Relaxed crystal structures

TbTaO4 (C2/c), relaxed in r2SCAN:
{"group": "C2/c", "cell": {"a": 7.01, "b": 10.995, "c": 5.07, "beta": 130.61}, "sites": [["Tb", "4e", 0, 0.1313, 0.25], ["Ta", "4e", 0, 0.6017, 0.25], ["O", "8f", 0.1564, 0.2905, 0.6602], ["O", "8f", 0.2421, 0.4686, 0.21]]}

PrTa3O9 (P21/m), relaxed in r2SCAN:
{"group": "P2_1/m", "cell": {"a": 5.44, "b": 7.571, "c": 8.215, "beta": 92.42}, "sites": [["Pr", "2e", 0.0331, 0.25, 0.4337], ["Ta", "2a", 0, 0, 0], ["Ta", "4f", 0.4743, 0.0072, 0.6995], ["O", "2e", 0.0831, 0.25, 0.9856], ["O", "2e", 0.3565, 0.25, 0.6623], ["O", "2e", 0.4452, 0.25, 0.3115], ["O", "4f", 0.1561, 0.5535, 0.7876], ["O", "4f", 0.2681, 0.5367, 0.4672], ["O", "4f", 0.316, 0.5476, 0.1223]]}

Rb3Ta(O2)4 (I-42m), relaxed in r2SCAN:
{"group": "I-42m", "cell": {"a": 7.096, "c": 7.977}, "sites": [["Rb", "2a", 0, 0, 0], ["Rb", "4d", 0, 0.5, 0.25], ["Ta", "2b", 0, 0, 0.5], ["O", "8i", 0.135, 0.135, 0.3153], ["O", "8i", 0.2045, 0.2045, 0.4809]]}
